Relaxed point defects in Mg2SnSiAs4 (I-4)

Each is one defect in a periodic cell, named by the atoms that it adds and removes. Nearby atoms may have rearranged, and its site needn't be the most stable one. Unless it was free, the lattice is the bulk crystal's, which may come from another functional.

One As vacancy (As23Mg12Si6Sn6, charge +3), relaxed in r2SCAN+rVV10:
47
Lattice="2.99 -8.9701 -5.6442 2.99 8.9701 -5.6442 8.9701 -2.99 5.6442" pbc="T T T"
Mg 6.105 -2.953 -8.408
As 4.417 -1.415 -7.151
As 10.325 -1.343 -7.184
As 7.597 1.432 -7.244
As 7.645 -4.66 -7.071
As 4.354 4.564 -7.131
Sn 5.891 -6.016 -5.65
Mg 9.047 -2.964 -5.67
Sn 6.089 -0.02 -5.733
Mg 3.003 -2.962 -5.632
Mg 14.885 -2.987 -5.622
Sn 11.916 0.02 -5.638
Mg 3.074 2.948 -5.587
As 7.38 -7.528 -4.16
As 4.592 -4.346 -4.159
As 7.406 -1.627 -4.152
As 7.362 4.403 -4.211
As 4.608 7.613 -4.188
As 10.576 -4.351 -4.071
As 13.314 -1.589 -4.134
As 4.663 1.458 -4.078
As 10.498 1.639 -4.124
Si 5.639 3.291 -3.205
Mg 9.249 -0.291 -2.977
Si 5.986 -8.937 -2.874
Mg 2.967 -5.948 -2.875
Si 6.008 -3.004 -2.863
Mg 8.957 -5.971 -2.78
Si 12.015 -2.981 -2.769
Mg 2.859 -0.016 -2.823
Si 11.955 2.928 -2.807
As 4.605 -1.57 -1.641
As 10.515 4.342 -1.571
As 10.553 -7.542 -1.46
As 7.336 -4.367 -1.508
As 1.303 1.577 -1.509
As 10.657 -1.675 -1.37
Mg 5.952 -5.993 -0.053
Sn 2.982 -2.92 -0.104
Sn 8.945 -3.043 0.032
Mg 5.785 -0.216 0.153
Sn 9.346 3.19 0.36
As 10.32 -4.656 1.522
As 7.602 -1.36 1.494
As 10.446 1.28 1.621
Mg 5.931 -2.927 2.82
Si 8.9 0.019 2.9

One As vacancy (As23Mg12Si6Sn6, charge -3), relaxed in r2SCAN+rVV10:
47
Lattice="2.99 -8.9701 -5.6442 2.99 8.9701 -5.6442 8.9701 -2.99 5.6442" pbc="T T T"
Mg 6.083 -3.043 -8.477
Mg 5.974 3.032 -8.406
As 4.367 -1.437 -7.214
As 10.343 -1.429 -7.159
As 7.604 1.402 -7.13
As 4.411 4.693 -7.107
Sn 5.91 0.006 -5.662
Sn 5.971 -5.94 -5.633
Mg 8.985 -3.033 -5.595
Mg 8.932 3.034 -5.567
As 10.687 -4.476 -4.28
As 7.405 -7.593 -4.186
As 4.481 1.585 -4.183
As 4.585 -4.305 -4.099
As 13.371 -1.598 -4.102
As 7.426 -1.496 -4.101
As 10.579 1.634 -4.111
As 4.617 7.614 -4.145
As 7.283 4.111 -3.906
Mg 9.029 -5.949 -2.897
Si 11.928 -3.03 -2.888
Si 6.006 -8.953 -2.817
Si 6.01 -2.902 -2.805
Mg 2.985 -0.017 -2.795
Si 11.937 3.052 -2.777
Mg 8.861 0.301 -2.668
Si 5.978 2.415 -2.514
As 10.558 -1.555 -1.603
As 10.624 -7.588 -1.524
As 7.353 -4.372 -1.515
As 4.726 -1.48 -1.458
As 1.33 1.561 -1.459
As 4.691 4.263 -1.517
As 10.465 4.294 -1.441
Mg 6.164 0.543 -0.359
Sn 8.766 2.455 -0.262
Sn 8.974 -8.971 -0.005
Mg 11.944 -5.954 0.003
Sn 8.955 -2.906 -0.029
Mg 11.946 0.039 -0.045
Mg 11.887 5.911 0.017
Sn 3.164 -3.012 0.133
As 7.501 -1.215 1.369
As 10.322 -4.563 1.5
As 10.411 1.379 1.533
Mg 5.963 -3.045 2.742
Si 9.016 -0.011 2.792

One As vacancy (As23Mg12Si6Sn6, charge +1), loosely relaxed in r2SCAN+rVV10:
47
Lattice="2.99 -8.9701 -5.6442 2.99 8.9701 -5.6442 8.9701 -2.99 5.6442" pbc="T T T"
Mg 5.98 -2.971 -8.502
As 10.349 -1.391 -7.172
As 7.633 1.412 -7.229
As 7.607 -4.57 -7.068
As 4.383 -1.413 -7.14
As 4.389 4.597 -7.147
Sn 6.056 -0.001 -5.712
Sn 5.925 -6.005 -5.623
Mg 2.98 -2.982 -5.619
Mg 9.04 -2.928 -5.558
Sn 11.946 -0.014 -5.632
As 7.431 -7.543 -4.161
As 10.613 -4.482 -4.235
As 7.385 4.388 -4.172
As 4.618 7.601 -4.158
As 4.622 -4.315 -4.127
As 13.35 -1.622 -4.134
As 7.428 -1.509 -4.054
As 4.606 1.55 -4.122
As 10.547 1.622 -4.119
Si 5.677 3.288 -3.115
Si 6.036 -8.964 -2.871
Mg 2.991 -5.957 -2.859
Si 11.98 -3.074 -2.894
Mg 9.002 -5.931 -2.792
Si 6.026 -2.952 -2.811
Mg 2.924 -0.004 -2.774
Si 11.928 2.993 -2.786
Mg 9.004 5.956 -2.765
Mg 9.093 -0.001 -2.706
As 10.578 -7.581 -1.478
As 7.358 -4.356 -1.483
As 10.646 -1.682 -1.486
As 4.698 -1.501 -1.518
As 1.317 1.557 -1.448
As 10.452 4.209 -1.438
Sn 8.722 2.57 -0.184
Sn 3.017 -2.908 -0.064
Mg 5.985 -5.999 -0.023
Sn 8.984 -2.997 0.035
Mg 11.946 0.015 0.021
Mg 6.132 0.106 0.006
Mg 11.857 5.88 0
As 10.343 -4.621 1.548
As 7.595 -1.368 1.528
As 10.36 1.366 1.544
Si 8.993 0.004 2.859

One As vacancy (As23Mg12Si6Sn6, charge -1), loosely relaxed in r2SCAN+rVV10:
47
Lattice="2.99 -8.9701 -5.6442 2.99 8.9701 -5.6442 8.9701 -2.99 5.6442" pbc="T T T"
Mg 6.082 -3.053 -8.383
As 4.352 -1.413 -7.194
As 10.345 -1.428 -7.159
As 7.634 1.386 -7.191
As 4.407 4.651 -7.162
Sn 5.937 0.013 -5.697
Sn 5.954 -5.974 -5.623
Mg 8.971 -3.028 -5.612
Sn 11.936 -0.016 -5.634
As 4.489 1.617 -4.272
As 7.431 -7.587 -4.198
As 10.611 -4.415 -4.186
As 4.591 -4.3 -4.128
As 13.356 -1.604 -4.124
As 7.376 -1.536 -4.13
As 10.555 1.651 -4.128
As 4.615 7.565 -4.118
As 7.345 4.243 -4.05
Si 6.039 -8.98 -2.859
Si 11.941 -3 -2.861
Mg 3.009 -5.957 -2.827
Mg 8.985 -5.949 -2.828
Si 5.989 -2.918 -2.798
Mg 3.008 0.009 -2.814
Mg 8.899 0.125 -2.785
Si 6.024 2.638 -2.771
Si 11.932 3.035 -2.787
As 10.546 -1.57 -1.561
As 10.577 -7.597 -1.494
As 7.354 -4.348 -1.512
As 4.702 4.226 -1.476
As 4.725 -1.481 -1.426
As 1.33 1.531 -1.437
As 10.444 4.242 -1.432
Mg 6.276 0.463 -0.29
Mg 5.965 -5.946 -0.009
Mg 11.92 -5.947 0.008
Sn 8.949 -2.926 0.002
Mg 11.907 0.076 -0.049
Sn 8.774 2.609 -0.01
Mg 11.879 5.867 0.029
Sn 3.078 -2.997 0.053
As 7.523 -1.246 1.422
As 10.32 -4.558 1.525
As 10.435 1.368 1.638
Mg 5.998 -3.024 2.787
Si 9.006 -0.03 2.849

One As vacancy (As23Mg12Si6Sn6, charge +2, atomic moments summing to 0.5 μB), relaxed in r2SCAN+rVV10:
47
Lattice="2.99 -8.9701 -5.6442 2.99 8.9701 -5.6442 8.9701 -2.99 5.6442" pbc="T T T"
Mg 6.038 -2.94 -8.456
As 10.342 -1.37 -7.177
As 7.614 1.423 -7.237
As 7.616 -4.612 -7.072
As 4.405 -1.406 -7.138
As 4.363 4.581 -7.141
Sn 6.071 -0.001 -5.718
Sn 5.907 -6.019 -5.637
Mg 2.993 -2.979 -5.64
Mg 14.856 -3.048 -5.61
Mg 9.04 -2.946 -5.61
Sn 11.933 0.006 -5.638
Mg 3.02 2.986 -5.591
As 4.609 -4.331 -4.152
As 7.373 4.402 -4.191
As 4.619 7.611 -4.169
As 7.405 -7.526 -4.143
As 10.598 -4.392 -4.138
As 7.412 -1.567 -4.108
As 13.339 -1.591 -4.131
As 4.636 1.508 -4.096
As 10.525 1.641 -4.134
Si 5.651 3.302 -3.165
Si 6.014 -8.951 -2.864
Mg 2.983 -5.94 -2.864
Mg 9.211 -0.185 -2.886
Mg 8.992 -5.934 -2.786
Si 6.017 -2.98 -2.843
Si 12.015 -3.02 -2.832
Mg 2.883 -0.007 -2.807
Si 11.94 2.97 -2.801
As 4.631 -1.55 -1.593
As 10.568 -7.57 -1.482
As 7.346 -4.358 -1.497
As 1.303 1.552 -1.464
As 10.501 4.295 -1.506
As 10.671 -1.683 -1.419
Sn 2.989 -2.918 -0.082
Mg 5.963 -5.988 -0.042
Sn 8.974 -3.024 0.027
Mg 5.896 -0.122 0.123
Sn 8.973 2.855 0.053
As 10.339 -4.645 1.524
As 7.618 -1.371 1.511
As 10.42 1.33 1.609
Mg 5.985 -2.97 2.847
Si 8.962 0.005 2.881

One Mg vacancy (As24Mg11Si6Sn6, charge -2), loosely relaxed in r2SCAN+rVV10:
47
Lattice="2.99 -8.9701 -5.6442 2.99 8.9701 -5.6442 8.9701 -2.99 5.6442" pbc="T T T"
Mg 5.933 0.098 -11.137
Mg 5.974 -2.974 -8.462
Si 8.972 0.005 -8.436
As 7.428 1.452 -7.422
As 4.484 4.519 -7.421
As 7.59 -4.6 -7.15
As 4.325 -1.441 -7.086
As 10.371 -1.389 -7.122
Mg 8.856 2.931 -5.799
Mg 3.086 3.044 -5.778
Sn 6.028 0.029 -5.727
Sn 5.915 5.937 -5.737
Sn 5.951 -5.936 -5.564
Mg 8.979 -2.999 -5.641
Mg 3.035 -3.085 -5.49
Sn 12.018 -0.056 -5.549
As 7.372 -1.599 -4.163
As 4.588 1.614 -4.183
As 10.543 1.675 -4.215
As 7.363 4.359 -4.191
As 4.617 7.576 -4.152
As 7.394 -7.608 -4.134
As 10.561 -4.39 -4.115
As 4.509 -4.526 -3.898
As 13.444 -1.472 -3.857
Si 5.956 -2.989 -2.869
Mg 9.003 0.014 -2.871
Si 5.973 2.994 -2.853
Mg 8.968 -6.004 -2.769
Si 11.989 -3.006 -2.82
Mg 3 0.011 -2.82
Si 11.941 3.007 -2.799
Mg 8.95 5.971 -2.84
As 10.613 -7.593 -1.466
As 7.341 -4.35 -1.514
As 4.618 -1.596 -1.505
As 10.585 -1.611 -1.523
As 1.386 1.592 -1.468
As 7.363 1.602 -1.535
As 10.585 4.433 -1.457
Sn 8.969 -2.978 -0.003
Mg 5.993 0.006 -0.004
Sn 8.969 2.99 0.005
As 10.344 -4.585 1.515
As 7.587 -1.362 1.518
As 10.401 1.349 1.467
Si 9.004 0 2.841

One Mg vacancy (As24Mg11Si6Sn6, charge -1, atomic moments summing to 0.5 μB), loosely relaxed in r2SCAN+rVV10:
47
Lattice="2.99 -8.9701 -5.6442 2.99 8.9701 -5.6442 8.9701 -2.99 5.6442" pbc="T T T"
Mg 5.955 0.086 -11.171
Mg 5.974 -2.983 -8.465
As 7.473 1.45 -7.375
As 4.45 4.514 -7.397
As 7.585 -4.597 -7.143
As 4.324 -1.455 -7.092
As 10.352 -1.377 -7.103
Mg 3.065 3.024 -5.758
Sn 5.99 0.024 -5.724
Sn 5.96 -5.958 -5.576
Mg 8.97 -3.004 -5.632
Sn 12.026 -0.033 -5.558
Mg 3.014 -3.082 -5.497
As 7.357 -1.603 -4.173
As 4.585 1.619 -4.181
As 10.542 1.659 -4.205
As 7.35 4.369 -4.172
As 4.607 7.575 -4.154
As 7.405 -7.606 -4.137
As 10.582 -4.383 -4.132
As 4.518 -4.528 -3.913
As 13.455 -1.499 -3.871
Si 5.951 -2.983 -2.851
Mg 8.986 0.006 -2.869
Si 5.993 -8.972 -2.823
Mg 8.978 -5.994 -2.778
Si 11.98 -3.008 -2.803
Mg 3.002 0.015 -2.822
Si 5.967 2.991 -2.842
Mg 8.948 5.982 -2.83
As 10.621 -7.591 -1.476
As 7.354 -4.346 -1.519
As 4.611 -1.589 -1.503
As 10.578 -1.606 -1.524
As 1.389 1.594 -1.479
As 7.361 1.6 -1.536
As 10.592 4.42 -1.464
Mg 5.892 -5.984 -0.118
Sn 2.932 -3.034 -0.096
Sn 8.969 -2.971 0.002
Mg 6.001 0.002 -0.005
Sn 8.977 2.979 -0.005
As 10.349 -4.577 1.511
As 7.585 -1.363 1.525
As 10.401 1.352 1.467
Si 8.952 -5.954 2.819
Si 9.008 -0.001 2.832

One Si vacancy (As24Mg12Si5Sn6, charge -4), relaxed in r2SCAN+rVV10:
47
Lattice="2.99 -8.9701 -5.6442 2.99 8.9701 -5.6442 8.9701 -2.99 5.6442" pbc="T T T"
Mg 5.98 -0.013 -11.259
Mg 6.128 -3.069 -8.379
Mg 5.945 2.981 -8.333
As 4.378 -1.469 -7.244
As 10.332 -1.405 -7.159
As 7.587 1.369 -7.06
As 4.365 4.637 -7.033
Mg 8.846 -3.135 -5.796
Sn 5.987 -5.805 -5.712
Mg 2.993 -2.98 -5.641
Sn 5.825 0.004 -5.578
Sn 11.932 0.017 -5.643
Mg 3.097 2.853 -5.522
Mg 8.841 3.103 -5.483
As 10.592 -4.41 -4.264
As 7.34 -7.566 -4.219
As 7.378 -1.663 -4.205
As 13.332 -1.614 -4.11
As 10.555 1.623 -4.104
As 4.632 7.616 -4.136
As 4.509 -4.368 -4.046
As 4.784 1.699 -3.994
As 7.204 4.341 -3.954
Mg 3.033 0.128 -2.956
Mg 8.951 -5.964 -2.904
Si 11.928 -3.068 -2.853
Si 5.99 -8.912 -2.814
Si 5.961 -2.945 -2.827
Si 11.974 2.991 -2.769
Mg 8.902 -0.013 -2.748
As 7.334 1.73 -1.725
As 4.687 4.145 -1.685
As 4.605 -1.494 -1.574
As 10.578 -7.573 -1.533
As 7.307 -4.413 -1.513
As 10.607 -1.624 -1.53
As 1.358 1.6 -1.468
As 10.573 4.369 -1.474
Mg 6.097 0.141 -0.146
Sn 8.957 2.776 -0.09
Sn 8.939 -2.984 -0.02
Sn 3.172 -2.972 0.071
As 10.349 -4.586 1.516
As 7.554 -1.346 1.501
As 10.444 1.357 1.552
Mg 5.941 -3.047 2.728
Si 9.009 -0.005 2.815

One Si vacancy (As24Mg12Si5Sn6, charge -3, atomic moments summing to 0.5 μB), loosely relaxed in r2SCAN+rVV10:
47
Lattice="2.99 -8.9701 -5.6442 2.99 8.9701 -5.6442 8.9701 -2.99 5.6442" pbc="T T T"
Mg 5.984 -0.015 -11.263
Mg 6.143 -3.112 -8.438
Mg 5.961 2.988 -8.355
As 4.391 -1.493 -7.253
As 10.347 -1.401 -7.157
As 7.58 1.37 -7.058
As 4.371 4.635 -7.045
Mg 8.905 -3.098 -5.754
Sn 6.023 -5.85 -5.694
Mg 2.99 -2.98 -5.638
Sn 5.827 -0.011 -5.606
Sn 11.931 0.012 -5.631
Mg 3.113 2.845 -5.541
Mg 8.838 3.114 -5.496
As 7.334 -7.578 -4.17
As 10.586 -4.393 -4.209
As 7.37 -1.652 -4.204
As 4.539 -4.37 -4.08
As 13.344 -1.61 -4.111
As 10.551 1.643 -4.113
As 4.634 7.6 -4.131
As 4.782 1.656 -4.007
As 7.218 4.365 -3.962
Mg 3.019 0.11 -2.964
Mg 8.95 -5.972 -2.869
Si 5.975 -8.927 -2.79
Si 5.966 -2.955 -2.827
Si 11.947 -3.047 -2.839
Mg 8.883 0.028 -2.816
Si 11.967 2.991 -2.764
As 7.191 1.761 -1.684
As 4.81 4.114 -1.656
As 4.592 -1.51 -1.587
As 10.577 -7.577 -1.518
As 7.31 -4.407 -1.51
As 10.59 -1.603 -1.535
As 1.373 1.602 -1.475
As 10.561 4.38 -1.483
Mg 6.014 0.103 -0.091
Sn 8.918 2.85 -0.07
Sn 8.947 -2.989 -0.023
Sn 3.164 -2.977 0.058
As 10.342 -4.595 1.518
As 7.574 -1.335 1.483
As 10.423 1.342 1.507
Mg 5.952 -3.02 2.709
Si 9.005 0.001 2.821

One Sn vacancy (As24Mg12Si6Sn5, charge -4), relaxed in r2SCAN+rVV10:
47
Lattice="2.99 -8.9701 -5.6442 2.99 8.9701 -5.6442 8.9701 -2.99 5.6442" pbc="T T T"
Mg 5.856 -2.761 -8.262
Mg 6.081 2.784 -8.25
As 10.381 -1.389 -7.164
As 7.569 -4.476 -7.137
As 4.36 4.556 -7.135
As 4.439 -1.074 -6.89
As 7.503 1.061 -6.924
Sn 5.998 -5.951 -5.656
Mg 3.14 -2.938 -5.698
Mg 8.835 2.859 -5.68
Mg 3.029 -8.948 -5.602
Mg 8.846 -2.831 -5.551
Sn 11.985 -0.018 -5.613
Mg 3.015 2.919 -5.552
As 4.852 1.554 -4.4
As 7.022 -1.527 -4.328
As 7.444 -7.612 -4.217
As 10.509 -4.32 -4.199
As 4.55 -4.465 -4.056
As 13.342 -1.644 -4.071
As 10.548 1.592 -4.116
As 7.35 4.392 -4.129
As 4.625 7.632 -4.068
Mg 8.758 -0.125 -3.011
Mg 3.202 0.089 -3.042
Si 6.094 -3.036 -2.884
Si 5.804 3.026 -2.917
Mg 8.987 -5.984 -2.847
Si 6.001 -8.839 -2.749
Si 11.956 -3.096 -2.735
As 4.627 -1.652 -1.583
As 10.523 -1.551 -1.582
As 1.437 1.555 -1.569
As 7.315 1.651 -1.631
As 10.627 -7.58 -1.491
As 10.607 4.376 -1.487
As 7.326 -4.489 -1.442
Sn 9.003 -3.029 -0.053
Mg 6.016 -0.017 -0.114
Sn 2.98 -2.944 -0.001
Sn 8.9 2.984 -0.02
As 10.405 -4.626 1.498
As 7.615 -1.374 1.466
As 10.387 1.454 1.533
Si 8.992 -5.999 2.826
Mg 6.001 -2.989 2.809
Si 9.011 0.011 2.812

One Sn vacancy (As24Mg12Si6Sn5, charge -3, atomic moments summing to 0.5 μB), relaxed in r2SCAN+rVV10:
47
Lattice="2.99 -8.9701 -5.6442 2.99 8.9701 -5.6442 8.9701 -2.99 5.6442" pbc="T T T"
Mg 6.009 0.015 -11.243
Mg 5.843 -2.771 -8.3
Mg 6.09 2.786 -8.282
As 7.549 -4.513 -7.187
As 10.381 -1.372 -7.188
As 4.373 4.537 -7.148
As 4.435 -1.086 -6.911
As 7.5 1.064 -6.929
Sn 5.992 -5.947 -5.654
Mg 3.104 -2.927 -5.731
Mg 8.852 -2.839 -5.65
Mg 8.853 2.879 -5.738
Mg 3.053 2.877 -5.59
Sn 5.945 5.989 -5.613
As 4.848 1.455 -4.31
As 7.427 -7.6 -4.211
As 10.497 -4.305 -4.212
As 7.12 -1.482 -4.236
As 10.567 1.623 -4.162
As 4.534 -4.429 -4.086
As 13.336 -1.641 -4.078
As 7.369 4.357 -4.135
As 4.618 7.628 -4.068
Mg 3.117 0.054 -2.962
Mg 8.98 -5.973 -2.867
Si 5.999 -2.988 -2.855
Mg 8.852 -0.026 -2.943
Si 5.88 2.982 -2.875
Si 5.989 -8.833 -2.762
Si 11.963 -3.103 -2.755
Si 11.983 2.966 -2.818
As 10.543 -1.574 -1.579
As 7.346 1.64 -1.56
As 10.612 -7.57 -1.514
As 7.327 -4.429 -1.5
As 4.577 -1.634 -1.524
As 1.41 1.574 -1.544
As 10.613 4.374 -1.491
Mg 6.007 -0.017 -0.076
Sn 9.004 -8.99 0.011
Sn 8.99 -3.015 -0.045
Sn 8.937 2.998 0.004
As 10.391 -4.631 1.491
As 7.607 -1.378 1.482
As 10.413 1.416 1.518
Mg 5.997 -3.004 2.812
Si 9.003 0.015 2.811

One interstitial As atom (As25Mg12Si6Sn6, charge +1), relaxed in r2SCAN+rVV10:
49
Lattice="2.99 -8.9701 -5.6442 2.99 8.9701 -5.6442 8.9701 -2.99 5.6442" pbc="T T T"
Mg 5.958 0.074 -11.228
Mg 6.047 -2.876 -8.516
As 7.581 -4.562 -7.225
As 4.362 -1.366 -7.207
As 10.43 -1.207 -7.243
As 7.544 1.408 -7.162
As 4.414 4.561 -7.117
Mg 9.044 -2.993 -5.787
Sn 5.933 0.009 -5.651
Sn 5.948 -5.816 -5.616
Mg 2.996 -2.826 -5.58
Mg 3.003 2.989 -5.611
As 7.109 4.03 -4.377
As 7.427 -1.61 -4.253
As 10.566 -4.303 -4.174
As 4.666 7.664 -4.198
As 7.334 -7.362 -4.086
As 4.563 -4.241 -4.107
As 13.346 -1.558 -4.102
As 4.426 1.458 -4.1
As 10.516 1.614 -4.101
Si 5.952 -8.829 -2.875
Si 6.039 -2.917 -2.857
Si 5.817 2.873 -2.859
Mg 3.023 -5.927 -2.828
Mg 8.996 -5.841 -2.765
Si 11.944 -2.941 -2.82
Mg 8.921 -0.032 -2.81
Si 11.968 2.897 -2.762
Mg 8.856 4.929 -2.822
Mg 2.879 -0.05 -2.702
As 10.571 -1.576 -1.487
As 4.673 -1.55 -1.536
As 7.307 1.609 -1.542
As 10.616 -7.431 -1.441
As 7.349 -4.285 -1.448
As 1.373 1.665 -1.4
As 10.708 4.238 -1.318
Mg 6.022 -6.029 -0.095
Sn 3.053 -2.954 -0.038
Mg 5.794 0.205 0.002
Sn 9.045 -8.859 0.052
Sn 8.976 -2.945 0.075
Sn 8.929 2.921 0.086
As 7.835 -0.893 1.31
As 10.285 -4.597 1.603
As 10.436 1.427 1.569
As 5.609 -1.746 1.927
Si 9.078 0.167 2.988

One interstitial As atom (As25Mg12Si6Sn6, charge +3), loosely relaxed in r2SCAN+rVV10:
49
Lattice="2.99 -8.9701 -5.6442 2.99 8.9701 -5.6442 8.9701 -2.99 5.6442" pbc="T T T"
Mg 6.022 0 -11.229
Mg 6.013 -2.925 -8.471
Mg 5.969 2.979 -8.471
Si 9.029 -0.079 -8.401
As 7.65 -4.546 -7.213
As 4.389 -1.364 -7.166
As 7.642 1.393 -7.226
As 4.318 4.59 -7.214
As 10.346 -1.45 -7.076
Sn 6.06 -5.896 -5.72
Sn 6.024 0.019 -5.694
Mg 3.006 3 -5.666
Mg 8.934 -3.015 -5.58
Sn 11.913 -0.051 -5.576
Mg 8.936 2.95 -5.647
Sn 5.92 5.899 -5.65
As 4.556 -4.418 -4.213
As 4.636 1.631 -4.194
As 10.556 1.641 -4.159
As 7.39 4.345 -4.159
As 10.582 -4.392 -4.117
As 7.337 -1.603 -4.144
As 13.364 -1.634 -4.132
As 4.671 7.611 -4.148
As 7.44 -7.503 -4.021
Mg 2.945 0.029 -3.025
Si 5.881 -2.956 -2.92
Mg 8.974 -0.011 -2.879
Si 5.992 2.997 -2.852
Si 11.977 -2.987 -2.813
Mg 8.896 5.974 -2.817
Mg 8.871 -5.662 -2.555
As 4.36 -1.689 -1.683
As 10.605 -1.548 -1.566
As 10.658 4.478 -1.574
As 10.569 -7.66 -1.516
As 1.501 1.516 -1.453
As 7.409 1.628 -1.497
As 7.146 -4.215 -1.411
Mg 5.724 -0.107 -0.347
Sn 8.925 -2.862 -0.117
Mg 11.951 -5.899 -0.045
Sn 9.084 3.086 -0.045
As 10.253 -4.532 1.376
As 7.036 1.32 1.506
As 10.409 1.39 1.521
As 7.592 -1.271 1.604
Si 8.969 -5.944 2.766
Si 9.165 -0.031 2.937

One interstitial As atom (As25Mg12Si6Sn6, charge -1), loosely relaxed in r2SCAN+rVV10:
49
Lattice="2.99 -8.9701 -5.6442 2.99 8.9701 -5.6442 8.9701 -2.99 5.6442" pbc="T T T"
Mg 6.013 -0.033 -11.248
Mg 5.905 -3.136 -8.439
Si 8.845 -0.339 -8.203
Mg 5.956 2.966 -8.227
As 4.432 -1.446 -7.069
As 4.317 4.674 -7.105
As 7.573 1.236 -7.039
As 10.331 -1.636 -6.903
As 7.983 -5.814 -5.808
Mg 3.037 2.987 -5.628
Sn 5.954 -0.044 -5.513
Mg 8.961 -3.251 -5.368
Sn 5.594 -6.178 -5.173
As 7.655 4.353 -4.522
As 10.677 1.626 -4.185
As 7.37 -1.666 -4.096
As 13.467 -1.595 -4.07
As 4.672 1.694 -4.098
As 4.516 7.439 -4.083
As 10.774 -4.454 -4.022
As 4.371 -4.264 -3.918
As 7.103 -7.865 -3.796
Mg 8.846 -5.983 -3.108
Si 6.321 3.077 -3.09
Mg 9.126 -0.058 -2.931
Si 12.106 -3.017 -2.772
Si 5.935 -2.919 -2.75
Mg 3.015 0.144 -2.772
As 5.119 4.721 -1.987
As 7.571 1.615 -1.687
As 10.49 -7.525 -1.6
As 7.443 -4.322 -1.636
As 10.608 4.464 -1.575
As 10.682 -1.617 -1.516
As 4.622 -1.456 -1.458
As 1.281 1.639 -1.489
Mg 6.227 -6.112 -0.264
Mg 5.84 0.439 -0.074
Sn 9.082 2.993 -0.064
Sn 9.042 -9.021 -0.016
Mg 11.854 -5.971 -0.014
Sn 3.031 -2.943 -0.024
Sn 8.938 -2.898 -0.025
As 7.455 -1.226 1.38
As 10.379 -4.472 1.504
As 10.354 1.302 1.482
Mg 5.944 -2.953 2.728
Si 9.006 -5.903 2.794
Si 8.881 0.023 2.802

One interstitial As atom (As25Mg12Si6Sn6, charge -3), loosely relaxed in r2SCAN+rVV10:
49
Lattice="2.99 -8.9701 -5.6442 2.99 8.9701 -5.6442 8.9701 -2.99 5.6442" pbc="T T T"
Mg 5.886 -3.025 -8.584
Mg 5.76 2.864 -8.568
As 7.668 1.578 -7.462
As 10.298 -1.285 -7.266
As 4.352 4.567 -7.15
Mg 8.261 -2.534 -6.3
As 5.61 -1.699 -6.146
Sn 5.891 -5.997 -5.7
Mg 3.184 -2.865 -5.725
Sn 6.004 5.932 -5.653
Mg 3.035 2.926 -5.636
Mg 8.854 2.784 -5.468
Sn 6.85 0.393 -5.182
As 7.44 -7.592 -4.35
As 9.815 -3.944 -4.383
As 13.123 -1.672 -4.281
As 4.638 1.541 -4.233
As 4.604 7.579 -4.174
As 4.454 -4.506 -4.124
As 10.609 1.525 -4.072
As 7.305 4.311 -4.065
As 7.717 -2.238 -3.824
Si 11.468 -2.864 -3.056
Si 6.02 -8.852 -2.988
Mg 8.926 -5.932 -2.897
Mg 3.059 -0.044 -2.874
Mg 8.822 -0.021 -2.877
Si 5.888 2.88 -2.801
Mg 8.929 5.908 -2.752
Si 5.982 -3.34 -2.727
As 12.74 -4.628 -2.317
As 4.448 4.275 -1.666
As 10.646 -7.504 -1.581
As 4.67 -1.74 -1.566
As 1.32 1.498 -1.525
As 7.366 1.611 -1.504
As 10.553 4.29 -1.503
As 10.477 -1.502 -1.449
As 7.292 -4.647 -1.263
Sn 8.964 -8.878 -0.127
Mg 6.054 -0.086 -0.114
Sn 8.928 -3.031 0.008
Mg 11.868 5.906 0.008
Sn 8.807 3.134 0.209
As 10.32 1.235 1.383
As 10.407 -4.644 1.463
As 7.509 -1.45 1.546
Si 8.985 -5.984 2.814
Si 8.97 -0.047 2.782

One interstitial As atom (As25Mg12Si6Sn6, charge +2, atomic moments summing to 0.5 μB), relaxed in r2SCAN+rVV10:
49
Lattice="2.99 -8.9701 -5.6442 2.99 8.9701 -5.6442 8.9701 -2.99 5.6442" pbc="T T T"
Mg 5.997 -2.926 -8.507
As 7.58 -4.558 -7.213
As 4.359 -1.367 -7.198
As 10.4 -1.217 -7.199
As 7.549 1.419 -7.149
As 4.41 4.553 -7.139
Mg 9.006 -2.998 -5.744
Sn 5.954 -0.005 -5.659
Sn 5.964 -5.857 -5.635
Mg 3.007 -2.859 -5.592
Mg 3.01 2.988 -5.613
Mg 2.991 -8.862 -5.546
As 7.145 4.164 -4.362
As 10.568 -4.297 -4.164
As 7.428 -1.596 -4.222
As 4.626 7.646 -4.155
As 7.352 -7.449 -4.126
As 4.582 -4.275 -4.129
As 13.332 -1.555 -4.081
As 4.513 1.52 -4.121
As 10.526 1.622 -4.096
Si 5.932 -8.84 -2.861
Si 6.028 -2.93 -2.873
Mg 3.033 -5.93 -2.839
Mg 8.984 -5.875 -2.809
Si 11.935 -2.942 -2.798
Mg 2.909 0.004 -2.758
Mg 8.955 -0.033 -2.809
Si 5.867 2.934 -2.845
Si 11.984 2.914 -2.777
Mg 8.831 4.972 -2.657
As 4.676 -1.531 -1.558
As 7.412 1.695 -1.574
As 10.592 -7.441 -1.452
As 7.33 -4.327 -1.497
As 10.561 -1.584 -1.455
As 1.367 1.654 -1.426
As 10.77 4.266 -1.298
Mg 6.024 -6.014 -0.063
Sn 2.99 -2.895 -0.091
Mg 5.909 0.239 -0.109
Sn 8.962 -3.021 0.03
Sn 9.052 -8.857 0.068
Sn 8.981 2.968 0.115
As 7.742 -1.054 1.38
As 10.313 -4.595 1.586
As 10.388 1.363 1.56
As 5.437 -1.719 1.879
Si 9.018 0.132 2.988
